Relaxed structures from a DFT study of an adlayer of tmeda on Si-terminated NiSi2(111)

They can include metastable forms and reference structures, such as a clean host or a free molecule. Learned potentials proposed many of the starting structures, and made any amorphous part.

A slab (C24H64N8Ni48Si96), relaxed in rev-vdW-DF2 with the first 72 atoms held:
240
Lattice="13.3188 0 0 -6.6594 11.5344 0 0 0 30" pbc="T T F"
Si 2.22 0 6
Si 8.879 0 6
Si -1.11 1.922 6
Si 5.549 1.922 6
Si 2.22 3.845 6
Si 8.879 3.845 6
Si -1.11 5.767 6
Si 5.55 5.767 6
Si -4.44 7.69 6
Si 2.22 7.69 6
Si -1.11 9.612 6
Si 5.55 9.612 6
Ni 4.44 0 6.785
Ni 11.099 0 6.785
Ni 1.11 1.922 6.785
Ni 7.769 1.922 6.785
Ni -2.22 3.845 6.785
Ni 4.44 3.845 6.785
Ni 1.11 5.767 6.785
Ni 7.769 5.767 6.785
Ni -2.22 7.69 6.785
Ni 4.44 7.69 6.785
Ni -5.549 9.612 6.785
Ni 1.11 9.612 6.785
Si 0 0 7.57
Si 6.659 0 7.57
Si 3.33 1.922 7.57
Si 9.989 1.922 7.57
Si 0 3.845 7.57
Si 6.659 3.845 7.57
Si -3.33 5.767 7.57
Si 3.33 5.767 7.57
Si 0 7.69 7.57
Si 6.659 7.69 7.57
Si -3.33 9.612 7.57
Si 3.33 9.612 7.57
Si 4.44 0 9.139
Si 11.099 0 9.139
Si 1.11 1.922 9.139
Si 7.769 1.922 9.139
Si -2.22 3.845 9.139
Si 4.44 3.845 9.139
Si 1.11 5.767 9.139
Si 7.769 5.767 9.139
Si -2.22 7.69 9.139
Si 4.44 7.69 9.139
Si -5.549 9.612 9.139
Si 1.11 9.612 9.139
Ni 0 0 9.924
Ni 6.659 0 9.924
Ni 3.33 1.922 9.924
Ni 9.989 1.922 9.924
Ni 0 3.845 9.924
Ni 6.659 3.845 9.924
Ni -3.33 5.767 9.924
Ni 3.33 5.767 9.924
Ni 0 7.69 9.924
Ni 6.659 7.69 9.924
Ni -3.33 9.612 9.924
Ni 3.33 9.612 9.924
Si 2.22 0 10.709
Si 8.879 0 10.709
Si -1.11 1.922 10.709
Si 5.549 1.922 10.709
Si 2.22 3.845 10.709
Si 8.879 3.845 10.709
Si -1.11 5.767 10.709
Si 5.55 5.767 10.709
Si -4.44 7.69 10.709
Si 2.22 7.69 10.709
Si -1.11 9.612 10.709
Si 5.55 9.612 10.709
Si 0.005 0.008 12.28
Si 6.665 0.008 12.28
Si 3.335 1.931 12.275
Si 9.995 1.931 12.275
Si 0.005 3.853 12.275
Si 6.665 3.853 12.275
Si -3.325 5.775 12.282
Si 3.335 5.775 12.282
Si 0.006 7.698 12.275
Si 6.665 7.698 12.275
Si -3.325 9.621 12.275
Si 3.335 9.621 12.275
Ni 2.227 0.007 13.063
Ni 8.886 0.007 13.063
Ni -1.106 1.932 13.063
Ni 5.553 1.932 13.063
Ni 2.221 3.848 13.065
Ni 8.881 3.848 13.065
Ni -1.101 5.774 13.064
Ni 5.558 5.774 13.064
Ni -4.437 7.7 13.064
Ni 2.222 7.7 13.064
Ni -1.107 9.616 13.063
Ni 5.552 9.616 13.063
Si 4.446 0.004 13.849
Si 11.105 0.004 13.849
Si -2.219 3.852 13.848
Si 4.441 3.852 13.848
Si -2.218 7.691 13.847
Si 4.441 7.691 13.847
Si 1.111 1.922 13.851
Si 7.77 1.922 13.851
Si 1.118 5.772 13.852
Si 7.777 5.772 13.851
Si -5.55 9.62 13.851
Si 1.109 9.62 13.851
Si 2.249 0.008 15.444
Si 8.908 0.008 15.444
Si -1.122 1.951 15.444
Si 5.538 1.951 15.444
Si 2.211 3.824 15.448
Si 8.87 3.824 15.448
Si -1.074 5.776 15.447
Si 5.585 5.776 15.447
Si -4.454 7.72 15.446
Si 2.205 7.72 15.446
Si -1.116 9.593 15.445
Si 5.543 9.593 15.445
Ni 4.463 0.008 16.159
Ni 11.123 0.008 16.159
Ni 1.102 1.905 16.164
Ni 7.762 1.905 16.164
Ni -2.227 3.868 16.157
Ni 4.432 3.868 16.157
Ni 1.139 5.775 16.163
Ni 7.798 5.775 16.163
Ni -2.224 7.677 16.155
Ni 4.436 7.677 16.155
Ni -5.56 9.639 16.162
Ni 1.1 9.638 16.162
Si 6.654 0.006 16.919
Si 13.313 0.006 16.919
Si 3.336 1.925 16.919
Si 9.995 1.925 16.919
Si 0.004 3.849 16.888
Si 6.663 3.849 16.887
Si -3.318 5.777 16.906
Si 3.342 5.777 16.907
Si 0.006 7.698 16.93
Si 6.666 7.698 16.93
Si -3.326 9.616 16.879
Si 3.333 9.616 16.879
H 2.769 3.759 18.815
H 9.419 3.76 18.811
H 2.019 0.455 18.871
H 8.68 0.45 18.871
N -3.303 5.756 19.049
N 3.359 5.757 19.049
H -1.287 6.359 19.03
H 5.372 6.365 19.03
N 6.644 -0.001 19.085
N 13.304 0 19.085
H 5.15 1.481 19.064
H 11.807 1.479 19.064
H 1.82 7.203 19.122
H 8.481 7.206 19.122
H -3.175 7.856 19.136
H 3.48 7.858 19.135
H -0.555 9.49 19.125
H 6.108 9.489 19.126
H -1.919 10.639 19.132
H 4.742 10.636 19.132
H 0.154 2.101 19.237
H 6.817 2.1 19.237
H -1.54 4.597 19.207
H 5.124 4.603 19.208
H 1.461 4.883 19.197
H 8.116 4.889 19.199
H -4.995 10.29 19.195
H 1.662 10.286 19.195
C -0.536 1.302 19.547
C 6.125 1.303 19.546
C 2.495 4.615 19.463
C 9.149 4.616 19.461
C -1.911 5.587 19.511
C 4.751 5.592 19.512
C -3.824 7.057 19.527
C 2.834 7.057 19.527
C -0.915 10.447 19.538
C 5.747 10.446 19.538
C -5.258 11.315 19.496
C 1.401 11.312 19.495
H -0.664 1.299 20.643
H 5.998 1.299 20.643
H -1.864 5.702 20.607
H 4.799 5.708 20.607
H -3.833 7.066 20.627
H 2.825 7.067 20.627
H -0.936 10.413 20.638
H 5.725 10.412 20.638
C 1.768 0.072 20.946
C 8.427 0.068 20.946
C 2.619 4.126 20.9
C 9.275 4.123 20.897
H 0.587 5.893 20.945
H 1.188 8.972 20.898
H 7.853 8.975 20.897
H 1.982 3.208 20.963
H 8.634 3.208 20.96
H 7.25 5.897 20.954
H -3.778 11.502 21.01
H 2.881 11.495 21.009
H 3.652 3.791 21.093
H 10.307 3.782 21.085
H 1.551 1.127 21.177
H 8.213 1.124 21.177
C 0.838 5.413 21.901
C 7.504 5.415 21.908
C -5.174 9.389 21.871
C 1.48 9.386 21.872
H 0.185 4.514 22.016
H 6.848 4.518 22.026
N 2.251 5.074 21.95
N 8.916 5.071 21.951
H -4.076 9.236 21.997
H 2.578 9.231 21.999
N -5.549 10.791 21.966
N 1.108 10.79 21.965
H 0.596 6.119 22.709
H 7.269 6.12 22.719
H 0.959 8.814 22.654
H 7.625 8.815 22.653
H 3.692 4.343 23.293
H 10.36 4.331 23.285
C 2.611 4.548 23.258
C 9.28 4.54 23.255
C -5.264 11.315 23.292
C 1.394 11.313 23.291
H 1.054 0.824 23.363
H 7.714 0.823 23.363
H 2.072 3.602 23.5
H 8.739 3.595 23.498
H -4.176 11.291 23.535
H 2.482 11.287 23.535
H 2.371 5.286 24.037
H 9.046 5.278 24.037
H -5.797 10.723 24.05
H 0.86 10.722 24.05

A slab (C24H64N8Ni48Si96), relaxed in rev-vdW-DF2 with the first 72 atoms held:
240
Lattice="13.3188 0 0 -6.6594 11.5344 0 0 0 30" pbc="T T F"
Si 2.22 0 6
Si 8.879 0 6
Si -1.11 1.922 6
Si 5.549 1.922 6
Si 2.22 3.845 6
Si 8.879 3.845 6
Si -1.11 5.767 6
Si 5.55 5.767 6
Si -4.44 7.69 6
Si 2.22 7.69 6
Si -1.11 9.612 6
Si 5.55 9.612 6
Ni 4.44 0 6.785
Ni 11.099 0 6.785
Ni 1.11 1.922 6.785
Ni 7.769 1.922 6.785
Ni -2.22 3.845 6.785
Ni 4.44 3.845 6.785
Ni 1.11 5.767 6.785
Ni 7.769 5.767 6.785
Ni -2.22 7.69 6.785
Ni 4.44 7.69 6.785
Ni -5.549 9.612 6.785
Ni 1.11 9.612 6.785
Si 0 0 7.57
Si 6.659 0 7.57
Si 3.33 1.922 7.57
Si 9.989 1.922 7.57
Si 0 3.845 7.57
Si 6.659 3.845 7.57
Si -3.33 5.767 7.57
Si 3.33 5.767 7.57
Si 0 7.69 7.57
Si 6.659 7.69 7.57
Si -3.33 9.612 7.57
Si 3.33 9.612 7.57
Si 4.44 0 9.139
Si 11.099 0 9.139
Si 1.11 1.922 9.139
Si 7.769 1.922 9.139
Si -2.22 3.845 9.139
Si 4.44 3.845 9.139
Si 1.11 5.767 9.139
Si 7.769 5.767 9.139
Si -2.22 7.69 9.139
Si 4.44 7.69 9.139
Si -5.549 9.612 9.139
Si 1.11 9.612 9.139
Ni 0 0 9.924
Ni 6.659 0 9.924
Ni 3.33 1.922 9.924
Ni 9.989 1.922 9.924
Ni 0 3.845 9.924
Ni 6.659 3.845 9.924
Ni -3.33 5.767 9.924
Ni 3.33 5.767 9.924
Ni 0 7.69 9.924
Ni 6.659 7.69 9.924
Ni -3.33 9.612 9.924
Ni 3.33 9.612 9.924
Si 2.22 0 10.709
Si 8.879 0 10.709
Si -1.11 1.922 10.709
Si 5.549 1.922 10.709
Si 2.22 3.845 10.709
Si 8.879 3.845 10.709
Si -1.11 5.767 10.709
Si 5.55 5.767 10.709
Si -4.44 7.69 10.709
Si 2.22 7.69 10.709
Si -1.11 9.612 10.709
Si 5.55 9.612 10.709
Si 0.004 0.01 12.276
Si 6.665 0.009 12.274
Si 3.332 1.932 12.281
Si 9.996 1.93 12.283
Si 0.005 3.852 12.276
Si 6.665 3.855 12.274
Si -3.324 5.776 12.275
Si 3.333 5.776 12.276
Si 0.006 7.696 12.281
Si 6.662 7.699 12.28
Si -3.326 9.621 12.274
Si 3.335 9.62 12.275
Ni 2.22 0.005 13.064
Ni 8.882 0.002 13.065
Ni -1.101 1.929 13.07
Ni 5.557 1.931 13.061
Ni 2.22 3.855 13.068
Ni 8.883 3.856 13.062
Ni -1.106 5.769 13.065
Ni 5.55 5.773 13.064
Ni -4.435 7.697 13.06
Ni 2.228 7.696 13.066
Ni -1.107 9.621 13.058
Ni 5.552 9.622 13.066
Si 4.44 0.008 13.841
Si 7.777 1.927 13.844
Si 4.439 3.847 13.848
Si 7.768 5.775 13.846
Si -2.215 7.692 13.841
Si -5.55 9.614 13.849
Si 1.11 9.611 13.849
Si 11.1 0.008 13.854
Si 1.117 1.927 13.86
Si -2.218 3.845 13.852
Si 1.11 5.775 13.856
Si 4.446 7.695 13.855
Si 5.582 1.932 15.438
Si 8.87 3.875 15.441
Si -1.118 5.747 15.448
Si 5.537 5.751 15.446
Si -4.415 7.696 15.438
Si 2.254 7.696 15.449
Si -1.122 9.638 15.434
Si 5.537 9.645 15.449
Si -4.452 11.52 15.447
Si 2.212 11.512 15.447
Si -1.073 1.929 15.456
Si 2.205 3.877 15.452
Ni 4.434 0.025 16.147
Ni -2.201 7.693 16.148
Ni 11.09 0.025 16.166
Ni 1.14 1.93 16.175
Ni 7.798 1.928 16.153
Ni 4.431 3.833 16.158
Ni 11.095 3.832 16.163
Ni 1.101 5.797 16.169
Ni 7.758 5.793 16.156
Ni 4.469 7.699 16.167
Ni 1.098 9.593 16.16
Ni 7.762 9.601 16.159
Si 0.002 0.003 16.915
Si 6.659 0.004 16.879
Si 3.347 1.929 16.914
Si 9.995 1.932 16.913
Si 6.662 3.846 16.896
Si 0.008 3.855 16.928
Si 3.335 5.776 16.905
Si 9.983 5.772 16.889
Si -0.014 7.697 16.915
Si 6.669 7.702 16.916
Si -3.321 9.615 16.887
Si 3.328 9.619 16.916
H 8.346 0.619 18.814
H 5.21 6.204 18.829
H -3.727 11.394 18.832
H 1.963 8.209 18.903
H 5.369 2.606 19.038
H -1.587 9.145 19.023
N 3.391 1.889 19.071
N 9.969 1.92 19.068
H -1.439 2.803 19.125
H 3.391 3.992 19.149
H 9.792 4.015 19.054
H -0.56 5.643 19.11
H -1.946 6.765 19.106
H 8.683 7.029 19.125
N -0.061 7.697 19.074
N 6.675 7.682 19.078
H -4.86 8.797 19.132
H 6.235 9.739 19.083
H 5.219 0.833 19.196
H 1.55 0.897 19.189
H 11.878 1.019 19.174
H 8.243 3.135 19.197
H 1.772 3.243 19.16
H 6.829 5.597 19.185
H 1.651 6.498 19.204
H 4.812 8.669 19.24
H 0.062 9.802 19.224
H 3.211 11.367 19.234
C 2.594 0.696 19.475
C 9.229 0.693 19.479
C 4.796 1.796 19.517
C 11.37 1.922 19.547
C 9.294 3.151 19.523
C 6.097 6.366 19.472
C -0.942 6.592 19.52
C 1.352 7.512 19.509
C 8.073 7.849 19.536
C -0.617 8.99 19.523
C 2.798 3.156 19.553
C 5.857 8.815 19.552
H 4.856 1.901 20.615
H 11.383 1.954 20.647
H 9.362 3.233 20.62
H -0.97 6.558 20.619
H 8.11 7.849 20.637
H -0.764 8.987 20.617
H 2.799 3.169 20.653
H 5.928 8.902 20.651
C 2.719 0.219 20.916
C 8.701 0.641 20.908
H 0.576 1.852 20.887
H 1.183 5.152 20.86
H 8.159 5.316 20.919
C 5.621 6.207 20.911
H 5.122 5.205 20.96
C 1.674 7.798 20.971
H -4.51 10.791 20.972
H 4.417 10.941 21.014
H 1.425 11.243 20.977
H 7.998 1.476 21.072
H 4.832 6.946 21.122
H 2.789 7.744 21.055
H -2.891 11.498 21.136
H 1.409 8.841 21.21
C 1.445 5.551 21.849
N 2.261 1.15 21.948
C 0.83 1.396 21.853
C 7.63 5.278 21.88
H 0.237 0.457 21.957
N 9.7 0.688 21.974
H 7.176 4.263 21.984
H 2.542 5.418 21.995
N 6.634 6.334 21.956
N 1.034 6.943 21.967
C 3.897 11.045 21.977
H 3.326 10.107 22.164
H 0.519 2.09 22.648
H 0.922 4.948 22.606
H 8.372 5.408 22.681
H 4.659 11.145 22.765
H 3.7 0.52 23.343
C 2.611 0.654 23.27
C 9.06 0.862 23.267
H 8.464 1.787 23.269
C 6.005 6.361 23.267
H 5.296 7.201 23.324
C 1.294 7.447 23.305
H 0.923 8.479 23.395
H 8.383 0.014 23.526
H 5.445 5.423 23.491
H -4.534 11.211 23.501
H 2.381 7.449 23.558
H 2.298 1.38 24.035
H 6.77 6.498 24.045
H 0.773 6.824 24.047
H 9.824 0.939 24.055

A slab (C24H64N8Ni48Si96), relaxed in rev-vdW-DF2 with the first 72 atoms held:
240
Lattice="13.3188 0 0 -6.6594 11.5344 0 0 0 30" pbc="T T F"
Si 2.22 0 6
Si 8.879 0 6
Si -1.11 1.922 6
Si 5.549 1.922 6
Si 2.22 3.845 6
Si 8.879 3.845 6
Si -1.11 5.767 6
Si 5.55 5.767 6
Si -4.44 7.69 6
Si 2.22 7.69 6
Si -1.11 9.612 6
Si 5.55 9.612 6
Ni 4.44 0 6.785
Ni 11.099 0 6.785
Ni 1.11 1.922 6.785
Ni 7.769 1.922 6.785
Ni -2.22 3.845 6.785
Ni 4.44 3.845 6.785
Ni 1.11 5.767 6.785
Ni 7.769 5.767 6.785
Ni -2.22 7.69 6.785
Ni 4.44 7.69 6.785
Ni -5.549 9.612 6.785
Ni 1.11 9.612 6.785
Si 0 0 7.57
Si 6.659 0 7.57
Si 3.33 1.922 7.57
Si 9.989 1.922 7.57
Si 0 3.845 7.57
Si 6.659 3.845 7.57
Si -3.33 5.767 7.57
Si 3.33 5.767 7.57
Si 0 7.69 7.57
Si 6.659 7.69 7.57
Si -3.33 9.612 7.57
Si 3.33 9.612 7.57
Si 4.44 0 9.139
Si 11.099 0 9.139
Si 1.11 1.922 9.139
Si 7.769 1.922 9.139
Si -2.22 3.845 9.139
Si 4.44 3.845 9.139
Si 1.11 5.767 9.139
Si 7.769 5.767 9.139
Si -2.22 7.69 9.139
Si 4.44 7.69 9.139
Si -5.549 9.612 9.139
Si 1.11 9.612 9.139
Ni 0 0 9.924
Ni 6.659 0 9.924
Ni 3.33 1.922 9.924
Ni 9.989 1.922 9.924
Ni 0 3.845 9.924
Ni 6.659 3.845 9.924
Ni -3.33 5.767 9.924
Ni 3.33 5.767 9.924
Ni 0 7.69 9.924
Ni 6.659 7.69 9.924
Ni -3.33 9.612 9.924
Ni 3.33 9.612 9.924
Si 2.22 0 10.709
Si 8.879 0 10.709
Si -1.11 1.922 10.709
Si 5.549 1.922 10.709
Si 2.22 3.845 10.709
Si 8.879 3.845 10.709
Si -1.11 5.767 10.709
Si 5.55 5.767 10.709
Si -4.44 7.69 10.709
Si 2.22 7.69 10.709
Si -1.11 9.612 10.709
Si 5.55 9.612 10.709
Si 0.006 0.007 12.281
Si 6.664 0.008 12.28
Si 3.336 1.931 12.275
Si 9.994 1.932 12.276
Si 0.005 3.853 12.275
Si 6.665 3.854 12.276
Si -3.325 5.776 12.283
Si 3.335 5.775 12.283
Si 0.006 7.698 12.275
Si 6.665 7.697 12.275
Si -3.325 9.62 12.275
Si 3.336 9.62 12.275
Ni 2.228 0.007 13.064
Ni 8.885 0.007 13.061
Ni -1.107 1.932 13.062
Ni 5.553 1.932 13.063
Ni 2.222 3.848 13.066
Ni 8.882 3.85 13.066
Ni -1.1 5.775 13.065
Ni 5.558 5.774 13.066
Ni -4.438 7.7 13.067
Ni 2.223 7.7 13.063
Ni -1.108 9.615 13.063
Ni 5.554 9.615 13.064
Si 4.447 0.004 13.849
Si 11.105 0.003 13.844
Si 7.771 1.924 13.849
Si -2.218 3.852 13.848
Si 4.441 3.852 13.849
Si -2.219 7.69 13.85
Si 4.442 7.691 13.85
Si 1.109 9.62 13.849
Si 1.11 1.922 13.851
Si 1.119 5.772 13.851
Si 7.776 5.772 13.855
Si -5.549 9.62 13.854
Si 2.253 0.005 15.443
Si 8.906 0.006 15.441
Si -1.118 1.951 15.442
Si 5.543 1.953 15.444
Si 2.21 3.824 15.449
Si 8.87 3.831 15.45
Si -1.073 5.773 15.445
Si -4.452 7.723 15.45
Si 2.211 7.722 15.443
Si -1.121 9.593 15.445
Si 5.541 9.595 15.447
Si 5.584 5.773 15.451
Ni 4.471 0.005 16.16
Ni 11.119 0.003 16.151
Ni 1.1 1.904 16.164
Ni 7.765 1.913 16.16
Ni -2.221 3.87 16.157
Ni 4.433 3.867 16.157
Ni 1.143 5.775 16.164
Ni 7.797 5.776 16.169
Ni -2.228 7.675 16.16
Ni 4.436 7.679 16.16
Ni -5.557 9.645 16.169
Ni 1.098 9.639 16.16
Si 6.668 0.015 16.918
Si 13.307 0.009 16.92
Si 3.331 1.916 16.894
Si 9.999 1.922 16.889
Si 6.661 3.85 16.914
Si 0.01 3.853 16.907
Si -3.319 5.774 16.914
Si 3.344 5.777 16.912
Si 0.003 7.694 16.899
Si 6.67 7.704 16.913
Si -3.325 9.619 16.904
Si 3.324 9.612 16.897
H 3.282 3.673 18.843
H 9.612 3.695 18.805
H -1.502 10.096 18.837
H 1.96 0.515 18.949
H 11.745 1.481 19.021
N 6.655 0.005 19.082
N 13.251 0.013 19.088
H 8.459 1.088 19.144
H 6.247 2.069 19.076
N -3.305 5.734 19.067
N 3.369 5.748 19.075
H -1.359 6.533 19.058
H 5.186 6.807 19.064
H -3.39 7.836 19.148
H 2.994 7.819 19.134
H 6.069 9.5 19.107
H 4.695 10.637 19.104
H 1.991 10.85 19.139
H 4.807 1.022 19.228
H 1.733 4.444 19.181
H 8.206 4.684 19.204
H -1.436 4.753 19.199
H 5.354 5.032 19.188
H 1.535 6.792 19.186
H 8.342 7.021 19.161
H 0.106 9.45 19.176
H -5.024 10.336 19.222
H 0.081 2.116 19.252
C 8.054 0.147 19.547
C 5.852 1.154 19.547
C -0.613 1.311 19.534
C 2.794 4.436 19.479
C 9.261 4.511 19.466
C -1.902 5.695 19.526
C 4.765 5.9 19.526
C -0.607 10.234 19.475
C 5.695 10.45 19.521
C -5.322 11.348 19.538
C 2.566 6.894 19.557
C -3.948 6.976 19.551
H 8.086 0.146 20.648
H 5.915 1.247 20.645
H 12.54 1.304 20.626
H -1.859 5.793 20.624
H 4.803 5.992 20.625
H 5.66 10.408 20.62
H 2.584 6.92 20.657
H -3.942 6.988 20.651
H 8.883 3.037 20.949
C 2.992 3.991 20.922
C 9.43 4.012 20.896
H 0.565 5.135 20.861
H 7.801 8.966 20.852
H 1.436 9.099 20.88
C -1.072 10.074 20.916
C 1.64 0.076 21.009
H 2.636 2.931 20.965
H 7.252 5.587 20.96
H -1.606 9.089 20.957
H 2.753 0.021 21.11
H 10.491 3.774 21.082
H -1.833 10.838 21.146
H 4.068 3.955 21.157
H 1.369 1.113 21.262
C 0.888 4.755 21.839
C 0.914 9.06 21.845
C -5.266 9.349 21.85
C 7.546 5.133 21.915
H 0.427 8.06 21.933
H 0.484 3.72 21.955
H 6.972 4.183 22.037
N 2.337 4.798 21.952
N 8.984 4.916 21.956
H -4.171 9.209 22.008
N -0.045 10.149 21.952
N -5.673 10.74 21.984
H 0.437 5.389 22.617
H 7.519 8.736 22.592
H 1.667 9.149 22.642
H 7.253 5.82 22.724
H 10.491 4.309 23.288
C 2.765 4.376 23.276
C 9.396 4.415 23.258
C -0.66 10.169 23.269
C -5.431 11.224 23.333
H 0.858 0.721 23.433
H 3.859 4.465 23.362
H -1.343 11.028 23.351
H 2.487 3.318 23.498
H 8.946 3.423 23.497
H -1.246 9.243 23.479
H -4.348 11.22 23.601
H 2.303 5.017 24.041
H 9.095 5.124 24.043
H 0.115 10.266 24.043
H -5.963 10.592 24.058
